Relaxed structures: P42/nmc HfO2(101) on I41/a ZrGeO4(112)

2 cells of HfO2(101) on 1 of ZrGeO4(112), with [10-1] along [11-1]; the film is strained by +0.6% and −3.4% in the plane and +2.6% along its normal. The learned potential PET-MAD placed the film on the substrate, for up to three pairs of terminations. DFT then relaxed up to 6 Å on each side of the interface, with the rest of the substrate held and the rest of the film rigid, and the same atoms of each slab alone.

The interface (14 Ge, 28 Hf, 112 O and 14 Zr atoms), relaxed in r2SCAN+rVV10:
168
Lattice="6.3002 0 0 0 6.8852 0 0 0 53.76" pbc="T T F"
O 2.781 5.825 6.762
O 4.797 3.3 7.029
O 2.564 1.797 7.216
O 5.276 0.251 7.381
O 0.514 4.761 7.724
Ge 4.366 1.778 7.755
Zr 4.368 5.178 7.803
Zr 1.405 6.76 7.876
Ge 1.464 3.248 7.963
O 0.6 1.878 8.613
O 2.828 3.955 8.787
O 3.119 6.642 9.047
O 4.497 2.036 9.55
O 4.802 4.833 9.923
O 0.571 6.582 9.904
O 0.93 3.618 10.541
Zr 6.295 1.692 10.702
Ge 0.026 5.118 10.747
Ge 3.18 0.02 10.778
Zr 3.206 3.439 10.769
O 2.242 1.506 10.946
O 4.744 0.342 11.534
O 2.653 5.379 11.499
O 4.983 3.117 11.882
O 0.144 5.487 12.476
O 0.373 1.398 12.828
O 2.476 3.233 12.874
O 2.829 0.21 13.416
Zr 5.076 0 13.619
Ge 1.926 1.721 13.619
Ge 5.076 3.443 13.619
Zr 1.926 5.164 13.619
O 4.172 4.954 13.823
O 4.526 1.931 14.364
O 0.329 3.766 14.411
O 0.558 6.562 14.762
O 2.025 2.045 15.36
O 2.254 4.841 15.711
O 4.357 6.675 15.758
O 4.71 3.652 16.299
Ge 0.657 0 16.503
Zr 3.807 1.721 16.503
Zr 0.657 3.443 16.503
Ge 3.807 5.164 16.503
O 6.053 1.512 16.706
O 0.107 5.374 17.248
O 2.21 0.323 17.294
O 2.439 3.119 17.646
O 3.906 5.487 18.243
O 4.135 1.398 18.594
O 6.238 3.233 18.641
O 0.291 0.21 19.182
Zr 2.538 0 19.386
Ge 5.688 1.721 19.386
Ge 2.538 3.443 19.386
Zr 5.688 5.164 19.386
O 1.635 4.954 19.589
O 1.988 1.931 20.131
O 4.091 3.766 20.177
O 4.32 6.562 20.529
O 5.792 2.054 21.121
O 6.014 4.833 21.462
O 1.825 6.67 21.526
O 2.182 3.652 22.068
Ge 1.262 5.153 22.245
Ge 4.417 0.001 22.265
Zr 1.271 1.723 22.268
Zr 4.421 3.435 22.275
O 3.52 1.512 22.472
O 5.967 0.34 23.042
O 3.893 5.375 23.032
O 6.185 3.142 23.431
O 1.322 5.445 23.976
O 1.615 1.418 24.339
O 3.709 3.221 24.464
O 4.061 0.211 24.967
Zr -0.001 0.04 25.134
Zr 3.106 5.179 25.133
Ge 3.147 1.71 25.192
Ge 0.002 3.475 25.172
O 5.407 4.974 25.511
O 5.751 1.965 25.899
O 1.583 3.715 25.954
O 1.744 6.554 26.142
O 3.213 1.849 26.987
O 3.338 5.022 27.236
O 5.834 6.854 27.368
O 6.044 3.545 27.816
Hf 2.013 0.001 28.08
Hf 5.147 1.775 28.105
Hf 1.908 3.492 28.055
Hf 5.094 5.21 28.222
O 1.089 1.675 28.598
O 1.166 5.262 28.817
O 3.828 0.1 29.001
O 3.77 3.312 29.046
O 5.346 1.709 30.213
O 5.272 5.203 30.245
O 1.67 3.438 30.488
O 1.755 0.057 30.599
Hf 4.005 0.034 31.106
Hf 4.022 3.447 31.081
Hf 0.845 1.746 31.209
Hf 0.879 5.19 31.176
O 3.134 5.165 31.712
O 3.184 1.759 31.775
O 5.862 0.011 32.066
O 5.867 3.472 32.055
O 1.062 1.745 33.252
O 1.062 5.188 33.252
O 3.775 0.019 33.564
O 3.775 3.462 33.564
Hf 6.066 0.023 34.125
Hf 6.066 3.466 34.125
Hf 2.912 1.742 34.197
Hf 2.912 5.184 34.197
O 5.212 1.746 34.77
O 5.212 5.188 34.77
O 1.617 0.018 35.071
O 1.617 3.46 35.071
O 3.101 1.745 36.259
O 3.101 5.188 36.259
O 5.814 0.019 36.571
O 5.814 3.462 36.571
Hf 1.805 0.023 37.132
Hf 1.805 3.466 37.132
Hf 4.951 1.742 37.205
Hf 4.951 5.184 37.205
O 0.951 1.746 37.777
O 0.951 5.188 37.777
O 3.657 0.018 38.078
O 3.657 3.46 38.078
O 5.14 1.745 39.267
O 5.14 5.188 39.267
O 1.553 0.019 39.578
O 1.553 3.462 39.578
Hf 3.844 0.023 40.139
Hf 3.844 3.466 40.139
Hf 0.69 1.742 40.212
Hf 0.69 5.184 40.212
O 2.99 1.746 40.784
O 2.99 5.188 40.784
O 5.696 0.018 41.085
O 5.696 3.46 41.085
O 0.871 1.74 42.275
O 0.871 5.183 42.275
O 3.631 0.022 42.561
O 3.631 3.465 42.561
Hf 5.938 0.021 43.182
Hf 2.741 1.744 43.167
Hf 5.938 3.464 43.182
Hf 2.741 5.186 43.167
O 5.045 1.743 43.829
O 5.045 5.186 43.829
O 1.506 0.019 44.063
O 1.506 3.462 44.063
O 2.941 1.741 45.214
O 2.941 5.183 45.214
O 5.76 0.02 45.511
O 5.76 3.462 45.511
Hf 4.771 1.741 46.083
Hf 4.771 5.184 46.083
Hf 1.734 0.019 46.162
Hf 1.734 3.462 46.162
O 0.872 1.742 46.889
O 0.872 5.184 46.889
O 3.677 0.019 47.002
O 3.677 3.462 47.002

The strained slab of P42/nmc HfO2(101) alone (28 Hf and 56 O atoms), relaxed in r2SCAN+rVV10:
84
Lattice="6.3002 0 0 0 6.8852 0 0 0 33.6" pbc="T T F"
O 3.059 1.745 6.976
O 3.059 5.188 6.976
O 5.864 0.023 7.084
O 5.868 3.465 7.087
Hf 5.004 1.744 7.811
Hf 5.004 5.187 7.811
Hf 1.965 0.022 7.885
Hf 1.961 3.465 7.886
O 0.97 1.743 8.462
O 0.97 5.188 8.462
O 3.802 3.466 8.75
O 3.803 0.023 8.751
O 5.232 1.745 9.909
O 5.232 5.188 9.909
O 1.707 0.023 10.139
O 1.706 3.466 10.137
Hf 4.001 0.022 10.799
Hf 0.808 1.744 10.789
Hf 4.002 3.465 10.798
Hf 0.808 5.187 10.79
O 3.11 1.744 11.41
O 3.11 5.186 11.41
O 5.875 0.025 11.691
O 5.876 3.467 11.691
O 1.05 1.747 12.884
O 1.05 5.19 12.884
O 3.763 0.022 13.195
O 3.763 3.464 13.195
Hf 6.054 0.025 13.756
Hf 2.9 1.744 13.829
Hf 6.054 3.468 13.756
Hf 2.9 5.186 13.829
O 5.2 1.748 14.401
O 5.2 5.19 14.401
O 1.605 0.02 14.702
O 1.605 3.462 14.702
O 3.089 1.747 15.891
O 3.089 5.19 15.891
O 5.802 0.022 16.203
O 5.802 3.464 16.203
Hf 1.793 0.025 16.763
Hf 4.939 1.744 16.836
Hf 1.793 3.468 16.763
Hf 4.939 5.186 16.836
O 0.939 1.748 17.408
O 0.939 5.19 17.408
O 3.645 0.02 17.709
O 3.645 3.462 17.709
O 5.128 1.747 18.898
O 5.128 5.19 18.898
O 1.541 0.022 19.21
O 1.541 3.464 19.21
Hf 3.832 0.025 19.77
Hf 0.678 1.744 19.843
Hf 3.832 3.468 19.77
Hf 0.678 5.186 19.843
O 2.978 1.748 20.416
O 2.978 5.19 20.416
O 5.684 0.02 20.717
O 5.684 3.462 20.717
O 0.859 1.742 21.906
O 0.859 5.185 21.906
O 3.619 0.024 22.192
O 3.619 3.467 22.192
Hf 5.926 0.023 22.813
Hf 2.729 1.746 22.798
Hf 5.926 3.466 22.813
Hf 2.729 5.188 22.798
O 5.033 1.745 23.46
O 5.033 5.188 23.46
O 1.494 0.022 23.695
O 1.494 3.464 23.695
O 2.929 1.743 24.846
O 2.929 5.185 24.846
O 5.748 0.022 25.142
O 5.748 3.464 25.142
Hf 4.76 1.743 25.715
Hf 4.76 5.186 25.715
Hf 1.722 0.021 25.794
Hf 1.722 3.464 25.794
O 0.86 1.744 26.52
O 0.86 5.186 26.52
O 3.665 0.021 26.633
O 3.665 3.464 26.633
